Relaxed structures from a DFT study of a Ge dangling bond (backed by two Si and one Ge) near the interface of SiO2 on relaxed Si0.25Ge0.75(001)

They can include metastable forms and reference structures, such as a clean host or a free molecule. Learned potentials proposed many of the starting structures, and made any amorphous part.

A reaction's end (Ge70H5O73Si66, net moment 1 μB), relaxed in HSE06:
214
Lattice="11.2212 0 0 0 11.2212 0 0.0683 0.5976 30.4881" pbc="T T T"
O 10.583 5.588 0.108
O 11.149 0.321 0.366
O 3.6 11.127 0.443
Ge 6.692 1.183 0.484
Ge 1.686 7.432 0.476
O 5.394 9.308 0.45
Si 4.817 4.848 0.718
Si 6.705 6.395 0.736
Si 0.985 1.489 0.802
Si 10.095 10.376 0.82
Si 9.653 4.511 0.891
Si 5.899 8.386 1.709
Si 2.779 0.386 1.808
Ge 5.687 2.947 1.91
Ge 2.922 5.831 1.869
Ge 8.355 0.199 2.018
Ge 0.116 8.652 1.953
Ge 11.073 3.049 2.099
Ge 8.331 5.762 2.331
Ge 4.188 1.62 3.315
Ge 1.476 4.418 3.324
Ge 4.313 7.282 3.275
Ge 7.064 9.832 3.313
Ge 1.597 10.038 3.303
Ge 9.881 7.287 3.418
Ge 9.723 1.608 3.503
Ge 7.024 4.196 3.578
Ge 0.051 0.148 4.729
Ge 5.601 0.097 4.671
Si 2.845 3.019 4.745
Si 2.93 8.638 4.734
Ge 0.047 5.795 4.766
Ge 5.582 5.757 4.773
Si 8.493 8.626 4.816
Si 8.452 2.949 4.978
Ge 1.451 1.606 6.116
Ge 1.489 7.235 6.11
Ge 7.076 7.178 6.127
Si 4.245 9.988 6.141
Ge 7.009 1.495 6.175
Si 4.19 4.375 6.159
Si 9.874 4.391 6.186
Si 9.871 9.993 6.156
Ge 2.86 0.169 7.527
Ge 5.602 2.97 7.535
Ge 2.834 5.783 7.548
Ge 0.042 8.605 7.543
Ge 5.646 8.605 7.519
Ge 0.043 2.994 7.551
Ge 8.473 5.774 7.56
Ge 8.477 11.354 7.565
Ge 4.216 1.589 8.995
Ge 9.855 1.586 8.974
Ge 7.064 4.343 8.964
Ge 1.451 4.368 8.988
Ge 4.235 7.21 8.955
Ge 9.844 7.206 8.987
Ge 1.469 9.983 8.979
Ge 7.066 9.959 8.981
Si 2.855 3.003 10.383
Si 8.482 2.98 10.361
Ge 11.226 5.748 10.385
Ge 5.622 5.764 10.351
Si 2.87 8.597 10.371
Si 8.445 8.594 10.375
Ge 0.039 11.384 10.39
Ge 5.649 11.383 10.384
Si 4.224 4.38 11.74
Ge 1.463 7.168 11.734
Ge 7.036 7.188 11.749
Si 4.25 9.968 11.738
Si 9.823 9.967 11.71
Ge 1.476 1.614 11.779
Ge 7.094 1.609 11.763
Si 9.829 4.336 11.757
Ge 5.67 3.07 13.129
Ge 8.426 5.727 13.12
Ge 11.19 8.55 13.065
Ge 2.922 11.39 13.136
Ge 8.5 11.371 13.145
Ge 11.249 3.013 13.192
Ge 2.839 5.729 13.176
Ge 5.593 8.576 13.174
Ge 1.406 9.964 14.406
Ge 9.833 7.099 14.523
Ge 7.112 9.921 14.543
Ge 4.348 1.624 14.553
Ge 9.846 1.6 14.604
Ge 4.15 7.186 14.627
Ge 1.46 4.353 14.69
Ge 7.004 4.466 14.664
Si 8.517 8.534 15.914
Si 2.665 8.585 15.912
Ge 0.094 11.359 15.922
Ge 5.812 11.399 15.949
Si 2.895 2.897 16.011
Si 8.434 3.017 15.954
Ge 11.231 5.807 16.085
Ge 5.577 5.917 16.136
Ge 3.784 10.434 16.899
Si 2.044 0.906 17.079
Si 10.324 9.524 17.08
Si 0.808 7.81 17.216
Si 7.244 1.565 17.34
Ge 9.916 4.191 17.446
Si 4.277 4.285 17.377
Si 7.071 7.396 17.416
H 10.943 3.15 17.919
O 8.451 0.919 18.274
O 7.772 6.273 18.346
Si 5.537 2.631 18.537
O 3.318 5.067 18.499
O 6.51 8.547 18.453
O 9.928 9.961 18.617
O 1.84 0.887 18.725
O 4.366 1.542 18.915
O 0.975 7.634 18.876
H 3.329 9.563 19.12
Si 8.872 5.456 19.191
Si 9.048 11.095 19.362
O 0.915 5.159 19.646
H 2.08 8.829 19.622
Si 2.948 1.553 19.703
Si 2.426 4.612 19.774
O 9.94 6.525 19.791
O 2.382 3.036 19.9
Si 6.692 9.165 19.948
O 2.731 9.496 19.874
O 6.144 3.128 19.95
Si 0.313 6.623 19.969
O 7.752 10.379 20.01
O 10.008 0.623 20.449
O 8.123 4.752 20.443
O 5.266 9.719 20.486
Si 6.688 4.228 20.979
O 5.59 5.407 21.049
O 7.198 8.009 20.977
O 3.213 0.941 21.152
O 2.995 5.168 21.162
O 4.018 7.519 21.299
O 0.679 7.122 21.452
Si 4.249 5.989 21.724
Si 4.419 9.032 21.707
Si 10.595 11.478 21.929
O 10.071 9.973 22.152
O 0.978 11.448 22.179
O 6.875 3.49 22.385
O 3.238 9.871 22.412
Si 2.588 11.354 22.393
Si 6.958 8.005 22.584
O 5.579 8.806 22.871
O 9.939 1.262 23.005
Si 0.53 6.904 23.047
O 6.915 6.49 23.138
O 4.235 5.813 23.33
O 11.047 5.492 23.379
O 8.177 8.677 23.358
Si 9.689 9.152 23.474
O 10.782 8.009 23.679
O 3.062 0.776 23.802
O 1.955 7.008 23.778
Si 6.599 3.062 23.91
O 5.222 2.252 24.067
O 7.751 2.021 24.343
Si 9.36 1.966 24.335
O 9.887 3.467 24.358
Si 3.224 6.323 24.489
Si 10.156 5.009 24.637
Si 7.195 5.943 24.638
O 6.602 4.437 24.784
O 8.795 5.857 24.815
O 9.704 10.067 24.768
Si 4.087 1.43 24.865
O 2.791 5.053 25.37
O 3.952 7.407 25.432
O 9.835 1.22 25.691
O 3.225 2.49 25.712
O 6.545 7.008 25.685
O 4.748 11.606 25.93
O 10.982 5.171 26.007
Si 10.248 10.912 25.986
O 0.638 10.786 26.109
Si 3.234 3.922 26.42
Si 5.217 7.623 26.416
O 5.244 9.191 26.836
O 4.67 4.25 27.072
Si 4.522 10.606 27.196
O 9.6 10.308 27.341
O 2.92 10.444 27.376
Si 1.441 11.043 27.493
O 2.209 3.871 27.641
Si 10.745 5.093 27.591
O 1.349 1.397 27.793
O 5.049 6.762 27.777
O 9.245 5.598 27.952
O 10.96 3.571 28.139
Si 5.26 5.215 28.214
O 6.814 4.788 28.345
O 0.593 6.106 28.277
Si 1.194 2.881 28.381
O 5.055 11.179 28.638
Si 10.316 9.77 28.684
O 0.65 10.254 28.666
O 10.363 8.174 28.861
Si 8.088 5.453 29.067
Si 0.189 7.096 29.496
O 4.535 5.029 29.646
H 7.453 2.333 29.731
O 7.556 6.849 29.744
O 1.569 2.841 29.943
O 9.509 10.402 29.925
O 8.685 4.495 30.25
Si 5.116 11.346 30.272
H 2.759 9.051 30.435

A reaction's end (Ge70H5O73Si66, net moment 1 μB), relaxed in HSE06:
214
Lattice="11.2212 0 0 0 11.2212 0 0.0683 0.5976 30.4881" pbc="T T T"
O 10.562 5.598 0.11
O 11.147 0.325 0.356
O 5.392 9.305 0.441
O 3.597 11.124 0.441
Ge 6.686 1.185 0.482
Ge 1.676 7.434 0.474
Si 4.808 4.836 0.714
Si 6.694 6.389 0.725
Si 0.986 1.49 0.798
Si 10.096 10.38 0.82
Si 9.644 4.512 0.894
Si 5.895 8.383 1.701
Si 2.776 0.386 1.806
Ge 5.683 2.946 1.915
Ge 2.916 5.832 1.861
Ge 8.352 0.202 2.014
Ge 0.114 8.656 1.955
Ge 11.072 3.053 2.092
Ge 8.32 5.765 2.328
Ge 4.182 1.622 3.316
Ge 1.47 4.424 3.32
Ge 4.307 7.286 3.266
Ge 7.057 9.835 3.307
Ge 1.594 10.043 3.304
Ge 9.872 7.292 3.414
Ge 9.718 1.615 3.496
Ge 7.017 4.201 3.579
Ge 5.596 0.101 4.67
Ge 0.045 0.157 4.724
Si 2.839 3.027 4.741
Si 2.928 8.643 4.731
Ge 0.04 5.801 4.763
Ge 5.575 5.766 4.769
Si 8.486 8.633 4.811
Si 8.449 2.956 4.975
Ge 1.441 1.618 6.11
Ge 1.482 7.245 6.105
Ge 7.067 7.187 6.122
Si 4.239 9.994 6.141
Si 9.864 10.004 6.149
Ge 7.003 1.504 6.172
Si 4.182 4.387 6.153
Si 9.868 4.4 6.186
Ge 2.848 0.182 7.52
Ge 5.596 2.986 7.528
Ge 2.828 5.795 7.544
Ge 0.035 8.62 7.537
Ge 5.643 8.614 7.521
Ge 0.038 3.003 7.551
Ge 8.464 5.786 7.555
Ge 8.473 11.364 7.562
Ge 4.203 1.608 8.982
Ge 9.847 1.598 8.975
Ge 1.444 4.383 8.986
Ge 7.054 4.358 8.962
Ge 4.227 7.222 8.956
Ge 9.833 7.223 8.977
Ge 1.455 10.003 8.977
Ge 7.063 9.973 8.981
Si 2.85 3.02 10.381
Si 8.473 2.995 10.356
Ge 5.613 5.779 10.355
Ge 11.214 5.767 10.371
Si 2.861 8.62 10.363
Si 8.445 8.608 10.379
Ge 0.026 11.397 10.402
Ge 5.638 11.406 10.364
Ge 7.076 1.624 11.749
Si 4.218 4.392 11.746
Si 9.818 4.36 11.744
Ge 1.451 7.191 11.712
Ge 7.03 7.208 11.749
Si 4.245 9.997 11.722
Si 9.811 9.984 11.733
Ge 1.463 1.636 11.781
Ge 5.67 3.079 13.135
Ge 8.417 5.743 13.119
Ge 11.198 8.555 13.081
Ge 2.936 11.419 13.136
Ge 11.235 3.044 13.183
Ge 2.821 5.761 13.153
Ge 5.59 8.618 13.159
Ge 8.452 11.381 13.151
Ge 1.395 10.015 14.389
Ge 9.817 7.115 14.529
Ge 4.359 1.643 14.571
Ge 9.801 1.634 14.563
Ge 4.137 7.232 14.577
Ge 7.057 9.96 14.589
Ge 1.436 4.411 14.667
Ge 7 4.483 14.668
Si 8.503 8.56 15.912
Ge 0.041 11.393 15.866
Si 2.887 2.967 15.956
Si 8.427 3.035 15.955
Ge 11.222 5.849 16.099
Ge 5.561 5.961 16.1
Ge 5.74 11.402 16.05
Si 2.947 8.323 16.382
Si 1.93 1.041 17.006
Ge 3.622 10.515 17.015
Si 10.32 9.558 17.056
Si 7.229 1.599 17.349
Si 0.795 7.85 17.26
Ge 9.924 4.206 17.434
Si 4.26 4.342 17.354
Si 7.076 7.399 17.414
H 3.708 7.599 17.473
H 10.951 3.165 17.903
O 8.408 0.955 18.325
O 7.768 6.265 18.34
Si 5.516 2.696 18.503
O 3.288 5.049 18.505
O 6.547 8.545 18.488
O 1.703 1.078 18.642
O 9.929 10.012 18.589
O 4.3 1.643 18.807
O 3.437 10.291 18.791
O 0.902 7.678 18.904
Si 8.873 5.447 19.187
H 4.239 10.029 19.256
Si 9.056 11.122 19.368
Si 2.903 1.562 19.627
O 0.904 5.184 19.671
Si 2.407 4.615 19.795
O 9.915 6.51 19.832
O 2.39 3.046 19.995
O 6.085 3.118 19.96
Si 0.295 6.651 19.988
Si 6.766 9.134 19.98
O 7.799 10.36 20.052
O 8.112 4.709 20.415
O 10.022 0.633 20.459
O 5.33 9.687 20.539
Si 6.68 4.207 20.97
O 7.239 7.985 21.025
O 3.199 0.891 21.053
O 5.607 5.41 21.05
O 2.99 5.216 21.162
O 4.075 7.534 21.307
O 0.654 7.145 21.477
Si 4.266 5.988 21.72
Si 4.519 9.001 21.786
Si 10.613 11.476 21.93
O 3.23 9.832 22.248
O 10.069 9.979 22.169
O 0.998 11.419 22.162
Si 2.609 11.336 22.322
O 6.877 3.476 22.38
Si 7.018 7.967 22.633
O 9.995 1.27 23.018
O 5.647 8.798 22.951
Si 0.544 6.924 23.066
O 6.935 6.454 23.169
O 4.267 5.814 23.326
O 11.031 5.53 23.404
O 8.243 8.614 23.403
Si 9.731 9.164 23.506
O 3.134 0.709 23.735
O 10.861 8.065 23.74
O 1.983 6.985 23.772
Si 6.621 3.035 23.904
O 5.25 2.216 24.066
O 7.78 1.996 24.324
Si 9.39 1.971 24.336
O 9.888 3.481 24.348
Si 3.244 6.296 24.485
Si 10.162 5.015 24.66
Si 7.204 5.91 24.674
Si 4.107 1.386 24.839
O 6.622 4.399 24.797
O 9.687 10.11 24.776
O 8.8 5.852 24.871
O 2.821 5.011 25.347
O 3.954 7.386 25.437
O 9.868 1.249 25.705
O 3.226 2.443 25.672
O 6.539 6.973 25.71
O 4.748 11.56 25.915
O 11.001 5.151 26.023
Si 10.256 10.933 25.998
O 0.644 10.775 26.113
Si 3.243 3.873 26.397
Si 5.209 7.591 26.435
O 5.243 9.158 26.859
O 4.673 4.193 27.071
Si 4.524 10.58 27.199
O 9.603 10.328 27.35
O 2.922 10.418 27.377
Si 1.447 11.023 27.5
O 2.205 3.837 27.607
Si 10.749 5.075 27.605
O 1.356 1.375 27.803
O 5.021 6.716 27.782
O 9.246 5.578 27.955
O 10.964 3.552 28.152
Si 5.252 5.169 28.213
O 6.813 4.767 28.339
O 0.594 6.089 28.294
Si 1.2 2.863 28.38
O 5.053 11.175 28.632
Si 10.315 9.764 28.686
O 0.653 10.236 28.671
O 10.357 8.166 28.842
Si 8.083 5.438 29.065
Si 0.18 7.094 29.497
O 4.533 4.982 29.648
H 7.44 2.335 29.725
O 7.546 6.837 29.733
O 1.585 2.836 29.939
O 9.511 10.39 29.931
O 8.678 4.488 30.254
Si 5.113 11.345 30.269
H 2.75 9.049 30.423
